Relaxed structures from a DFT study of AlEt3 adsorbed on Si(100)-(2×1), with one H on each dimer atom

They can include metastable forms and reference structures, such as a clean host or a free molecule. Learned potentials proposed many of the starting structures, and made any amorphous part.

A slab (AlC6H39Si56), relaxed in r2SCAN+rVV10 with the first 32 atoms held:
102
Lattice="10.8715 0 0 0 10.8715 0 0 0 31" pbc="T T F"
H 0.806 0.806 5.006
H 6.239 0.804 5
H 1.912 1.912 5.006
H 7.35 1.914 5
H 3.524 3.524 5.006
H 8.957 3.522 5
H 4.63 4.63 5.006
H 10.068 4.632 5
H 0.804 6.239 5
H 6.242 6.242 5.006
H 7.348 7.348 5.006
H 1.914 7.35 5
H 3.522 8.957 5
H 8.959 8.959 5.006
H 4.632 10.068 5
H 10.066 10.066 5.006
Si 0 0 5.928
Si 5.436 0 5.928
Si 2.718 2.718 5.928
Si 8.154 2.718 5.928
Si 0 5.436 5.928
Si 5.436 5.436 5.928
Si 2.718 8.154 5.928
Si 8.154 8.154 5.928
Si 4.077 1.359 7.287
Si 9.513 1.359 7.287
Si 1.359 4.077 7.287
Si 6.795 4.077 7.287
Si 4.077 6.795 7.287
Si 9.513 6.795 7.287
Si 1.359 9.513 7.287
Si 6.795 9.513 7.287
Si 8.133 0.023 8.645
Si 5.46 2.696 8.643
Si 10.849 2.74 8.644
Si 8.178 5.412 8.644
Si 2.694 5.461 8.643
Si 0.024 8.131 8.645
Si 5.412 8.177 8.643
Si 2.74 10.848 8.644
Si 1.359 1.357 9.92
Si 4.078 4.08 9.915
Si 6.793 6.793 9.915
Si 9.515 9.512 9.922
Si 6.799 1.361 10.084
Si 9.515 4.077 10.084
Si 1.358 6.795 10.086
Si 4.074 9.51 10.083
Si 2.718 2.723 11.226
Si 5.434 5.438 11.235
Si 8.149 8.153 11.231
Si 0.001 10.87 11.242
Si 5.435 -0.001 11.475
Si 8.158 2.721 11.487
Si 0.004 5.433 11.488
Si 2.72 8.148 11.49
Si 9.595 1.29 12.733
Si 4.005 1.437 12.708
Si 1.441 3.999 12.728
Si 6.721 4.156 12.724
Si 4.153 6.715 12.735
Si 9.423 6.857 12.724
Si 6.862 9.435 12.719
Si 1.3 9.594 12.736
Si 2.228 0.517 13.945
Si 0.52 2.212 13.949
Si 4.937 3.215 13.936
Si 3.236 4.915 13.946
Si 10.335 8.683 13.891
Si 8.636 10.381 13.941
Si 7.632 5.947 13.956
Si 5.935 7.654 13.952
H 2.636 0.15 15.329
H 0.153 2.586 15.341
H 5.313 2.831 15.328
H 2.877 5.27 15.346
H 8.003 5.566 15.349
H 5.561 8.044 15.343
H 10.664 8.283 15.31
H 8.271 10.726 15.346
H 10.721 5.478 15.437
H 2.473 7.639 15.634
H 10.826 0.153 16.174
C 10.758 5.207 16.5
H 10.107 4.336 16.625
H 2.817 9.024 16.637
H 0.908 4.873 16.696
C 2.389 8.015 16.665
Al 0.477 8.068 17.173
C 0.099 0.149 17.261
H 9.294 6.604 17.27
H 4.265 7.029 17.273
H 1.165 0.321 17.429
C 10.361 6.377 17.402
H 10.434 1.022 17.648
C 3.224 7.124 17.599
H 2.818 6.111 17.665
H 9.415 9.601 17.76
C 10.501 9.702 17.879
H 10.444 6.067 18.454
H 3.247 7.522 18.617
H 10.658 9.733 18.966

A slab (AlC6H39Si56), relaxed in r2SCAN+rVV10 with the first 32 atoms held:
102
Lattice="10.8715 0 0 0 10.8715 0 0 0 31" pbc="T T F"
H 0.806 0.806 5.006
H 6.239 0.804 5
H 1.912 1.912 5.006
H 7.35 1.914 5
H 3.524 3.524 5.006
H 8.957 3.522 5
H 4.63 4.63 5.006
H 10.068 4.632 5
H 0.804 6.239 5
H 6.242 6.242 5.006
H 7.348 7.348 5.006
H 1.914 7.35 5
H 3.522 8.957 5
H 8.959 8.959 5.006
H 4.632 10.068 5
H 10.066 10.066 5.006
Si 0 0 5.928
Si 5.436 0 5.928
Si 2.718 2.718 5.928
Si 8.154 2.718 5.928
Si 0 5.436 5.928
Si 5.436 5.436 5.928
Si 2.718 8.154 5.928
Si 8.154 8.154 5.928
Si 4.077 1.359 7.287
Si 9.513 1.359 7.287
Si 1.359 4.077 7.287
Si 6.795 4.077 7.287
Si 4.077 6.795 7.287
Si 9.513 6.795 7.287
Si 1.359 9.513 7.287
Si 6.795 9.513 7.287
Si 8.13 0.023 8.644
Si 5.459 2.693 8.642
Si 10.85 2.74 8.645
Si 8.178 5.413 8.644
Si 2.695 5.459 8.643
Si 0.022 8.131 8.643
Si 5.414 8.178 8.644
Si 2.742 10.849 8.644
Si 1.362 1.359 9.919
Si 4.075 4.072 9.914
Si 6.797 6.796 9.918
Si 9.514 9.514 9.917
Si 6.794 1.359 10.085
Si 9.514 4.076 10.085
Si 1.358 6.796 10.082
Si 4.08 9.515 10.085
Si 2.721 2.716 11.238
Si 5.438 5.429 11.225
Si 8.158 8.155 11.236
Si 0.003 10.87 11.232
Si 5.434 0.006 11.491
Si 8.154 2.715 11.485
Si 0.002 5.436 11.485
Si 2.715 8.159 11.479
Si 9.592 1.281 12.722
Si 4 1.438 12.739
Si 1.438 4.003 12.726
Si 6.716 4.149 12.723
Si 4.139 6.708 12.706
Si 9.444 6.874 12.728
Si 6.885 9.455 12.729
Si 1.285 9.591 12.728
Si 2.204 0.512 13.948
Si 0.504 2.215 13.943
Si 7.659 5.93 13.941
Si 5.956 7.629 13.877
Si 4.929 3.229 13.953
Si 3.225 4.93 13.95
Si 10.379 8.655 13.954
Si 8.683 10.362 13.955
H 2.561 0.139 15.345
H 0.122 2.592 15.335
H 5.307 2.868 15.349
H 2.85 5.317 15.341
H 8.018 5.566 15.341
H 5.493 7.973 15.273
H 10.761 8.277 15.346
H 8.323 10.746 15.348
H 5.789 0.108 15.492
H 2.988 8.071 15.744
H 8.145 8.165 16.442
H 4.492 0.223 16.648
C 5.546 10.808 16.551
C 2.888 8.17 16.832
Al 5.766 8.896 17.015
H 2.583 9.202 17.022
H 2.053 7.527 17.13
H 6.303 1.911 17.177
H 7.474 0.609 17.344
C 6.412 0.851 17.431
H 4.428 6.762 17.424
C 7.583 8.214 17.388
H 7.089 6.087 17.513
C 4.193 7.826 17.557
H 8.136 8.954 17.982
C 7.626 6.849 18.084
H 8.646 6.48 18.232
H 6.153 0.752 18.489
H 4.049 7.944 18.64
H 7.152 6.889 19.068

The free adsorbate (AlC6H15), relaxed in r2SCAN+rVV10:
22
AlC6H15
Al 0.004 -0.34 -0.24
C -2.717 0.599 0.091
C -1.782 0.007 -0.981
H -3.71 0.83 -0.305
H -2.863 -0.09 0.928
H -2.319 1.528 0.51
H -1.714 0.71 -1.82
H -2.229 -0.905 -1.39
C 1.94 -2.299 0.895
C 0.55 -2.156 0.264
H 2.035 -1.695 1.801
H 2.173 -3.331 1.17
H 2.726 -1.963 0.213
H 0.471 -2.801 -0.622
H -0.214 -2.557 0.946
C 0.818 2.512 -0.522
C 1.205 1.172 0.117
H 0.805 2.447 -1.613
H -0.182 2.829 -0.217
H 1.506 3.319 -0.257
H 1.272 1.289 1.209
H 2.225 0.894 -0.177
